Relaxed surfaces of LaAg2Cd (Fm-3m)

Miller indices refer to the conventional cell with roughly a = 7.2 Å. A slab's termination, or an adsorbate's site, needn't be the most stable one. Unless it was free, the lattice is the bulk crystal's, which may come from another functional.

A (111) slab (16 Ag, 8 Cd and 8 La atoms), relaxed in r2SCAN with the first 14 atoms held:
32
Lattice="5.0934 0 0 0 8.8219 0 0 0 32.2748" pbc="T T F"
Cd 2.547 1.47 13.018
Cd 0 5.881 13.018
Ag 0 0 14.058
Ag 2.547 4.411 14.058
La 0 2.941 15.098
La 2.547 7.352 15.098
Ag 2.547 1.47 16.137
Ag 0 5.881 16.137
Cd 0 0 17.177
Cd 2.547 4.411 17.177
Ag 0 2.941 18.217
Ag 2.547 7.352 18.217
La 2.547 1.47 19.256
La 0 5.881 19.256
Ag 0 8.799 8.065
Cd 2.547 7.41 9.037
Ag 2.547 1.423 9.061
Cd 0 2.855 9.083
Ag 0 5.965 9.358
La 2.547 4.379 10.815
La 0 0.023 10.987
Ag 0 3.011 12.101
Ag 2.547 7.266 12.076
Ag 2.547 4.392 20.147
Ag 0 0.031 20.704
Cd 2.547 7.32 21.082
Cd 0 2.984 21.353
Ag 2.547 1.37 22.374
Ag 0 6.371 22.566
La 2.547 4.404 23.15
La 0 0.472 23.781
Ag 2.547 7.48 23.829

A (331) slab (28 Ag, 14 Cd and 14 La atoms), relaxed in r2SCAN with the first 22 atoms held:
56
Lattice="10.1867 0 0 2.5467 11.1007 0 0 0 27.2075" pbc="T T F"
Ag 2.547 9.932 11.538
Ag 7.64 9.932 11.538
La 5.093 8.179 11.951
La 10.187 8.179 11.951
Ag 2.547 6.427 12.364
Ag 7.64 6.427 12.364
Cd 5.093 4.674 12.778
Cd 10.187 4.674 12.778
Ag 2.547 2.921 13.191
Ag 7.64 2.921 13.191
La 5.093 1.168 13.604
La 10.187 1.168 13.604
Ag 5.093 10.516 14.017
Ag 10.187 10.516 14.017
Cd 2.547 8.764 14.43
Cd 7.64 8.764 14.43
Ag 5.093 7.011 14.843
Ag 10.187 7.011 14.843
La 2.547 5.258 15.256
La 7.64 5.258 15.256
Ag 5.093 3.505 15.669
Ag 10.187 3.505 15.669
Cd 5.192 3.166 8.112
Ag 7.832 1.784 8.523
Ag 2.903 1.199 8.645
La 8.146 10.756 8.557
La 2.512 10.86 8.683
Ag 10.307 8.387 8.838
Ag 5.284 9.313 9.083
Ag 5.139 6.128 9.334
Cd 2.686 7.573 9.689
Cd 7.652 7.565 9.681
Ag 10.227 5.733 10.028
La 2.726 4.042 10.244
Ag 10.183 2.401 10.449
La 7.47 4.13 10.354
Ag 5.077 1.877 10.69
Cd 7.731 0.568 11.217
Cd 2.413 0.557 11.297
Cd 2.68 1.78 15.91
Cd 7.549 1.769 15.99
Ag 10.203 0.46 16.518
Ag 7.643 11.037 16.759
La 10.356 9.308 16.854
La 4.914 9.396 16.964
Ag 7.6 7.705 17.18
Cd 4.954 5.865 17.518
Cd 10.175 5.872 17.527
Ag 2.501 7.31 17.874
Ag 2.356 4.125 18.125
Ag 7.519 5.051 18.369
La 5.129 2.578 18.524
Ag 2.191 1.138 18.563
Ag 7.448 0.553 18.685
La 9.681 2.682 18.65
Cd 2.448 10.271 19.095

A (210) slab (28 Ag, 14 Cd and 14 La atoms), relaxed in r2SCAN:
56
Lattice="7.2031 0 0 0 16.1066 0 0 0 26.9146" pbc="T T F"
Ag 1.509 2.541 8.212
Ag 5.694 2.541 8.212
Cd 3.602 0.473 8.674
Ag 2.238 13.633 8.684
Ag 4.965 13.633 8.684
Ag 1.383 5.364 8.944
Ag 5.82 5.364 8.944
Cd 0 8.024 8.914
La 0 15.917 8.892
La 3.602 7.679 9.315
La 0 11.645 9.799
Cd 3.602 11.18 10.284
La 3.602 3.544 10.368
Cd 0 3.146 10.596
Ag 1.952 0.905 11.141
Ag 5.252 0.905 11.141
Ag 1.544 9.246 11.076
Ag 5.66 9.246 11.076
La 3.602 14.327 11.357
La 0 6.396 11.724
Cd 0 14.509 11.883
Cd 3.602 6.468 12.373
Ag 1.559 12.019 12.517
Ag 5.644 12.019 12.517
Ag 1.942 4.069 12.992
Ag 5.261 4.069 12.992
La 0 1.611 13.457
Cd 3.602 1.611 13.457
Cd 0 9.664 13.457
La 3.602 9.664 13.457
Ag 1.942 15.259 13.922
Ag 5.261 15.259 13.922
Ag 1.559 7.308 14.398
Ag 5.644 7.308 14.398
Cd 3.602 12.86 14.542
Cd 0 4.818 15.032
La 0 12.932 15.191
La 3.602 5.001 15.558
Ag 1.952 2.316 15.773
Ag 5.252 2.316 15.773
Ag 1.544 10.082 15.838
Ag 5.66 10.082 15.838
Cd 0 0.075 16.318
La 3.602 15.784 16.546
Cd 3.602 8.148 16.63
La 0 7.682 17.115
La 3.602 11.649 17.6
La 0 3.411 18.023
Cd 0 11.304 18
Ag 1.383 13.964 17.97
Ag 5.82 13.964 17.97
Cd 3.602 2.749 18.241
Ag 2.238 5.694 18.23
Ag 4.965 5.694 18.23
Ag 1.509 0.68 18.703
Ag 5.694 0.68 18.703

A (211) slab (14 Ag, 7 Cd and 7 La atoms), relaxed in r2SCAN with the first 12 atoms held:
28
Lattice="5.0934 0 0 0 12.4761 0 0 0 24.4619" pbc="T T F"
Ag 0 1.04 10.761
La 0 4.159 10.761
Ag 0 7.278 10.761
Cd 0 10.397 10.761
La 2.547 0 12.231
Ag 2.547 3.119 12.231
Cd 2.547 6.238 12.231
Ag 2.547 9.357 12.231
Cd 0 2.079 13.701
Ag 0 5.198 13.701
La 0 8.317 13.701
Ag 0 11.436 13.701
Ag 0 3.23 7.933
Cd 0 6.158 8.006
La 0 12.467 7.959
Ag 0 9.294 8.104
Ag 2.547 4.684 8.466
Ag 2.547 11.187 9.21
Cd 2.547 1.914 9.334
La 2.547 8.031 9.26
Cd 2.547 10.562 15.128
La 2.547 4.445 15.202
Ag 2.547 1.289 15.252
Ag 2.547 7.792 15.996
Ag 0 3.183 16.358
La 0 0.009 16.503
Cd 0 6.318 16.456
Ag 0 9.246 16.529

A (110) slab (6 Ag, 3 Cd and 3 La atoms), relaxed in RPBE:
12
Lattice="5.2067 0 0 0 7.3633 0 0 0 20.8467" pbc="T T F"
Ag 2.603 2.101 7.659
Ag 2.603 5.263 7.659
La 0 0 7.831
Cd 0 3.682 8.045
Cd 2.603 0 10.423
Ag 0 1.651 10.423
La 2.603 3.682 10.423
Ag 0 5.712 10.423
Cd 0 3.682 12.801
La 0 0 13.015
Ag 2.603 2.101 13.188
Ag 2.603 5.263 13.188

A (110) slab with CO added as an adsorbate (6 Ag, 1 C, 3 Cd, 3 La and 1 O atoms), relaxed in RPBE with the first 8 atoms held:
14
Lattice="5.2067 0 0 0 7.3633 0 0 0 20.8467" pbc="T T F"
Ag 2.603 2.101 6.409
Ag 2.603 5.263 6.409
La 0 0 6.581
Cd 0 3.682 6.795
Cd 2.603 0 9.173
Ag 0 1.651 9.173
La 2.603 3.682 9.173
Ag 0 5.712 9.173
Cd 0.083 3.682 11.501
Ag 2.695 2.203 11.903
Ag 2.695 5.16 11.903
La 5.135 0 12.03
C 2.781 0 12.945
O 1.768 0 13.688
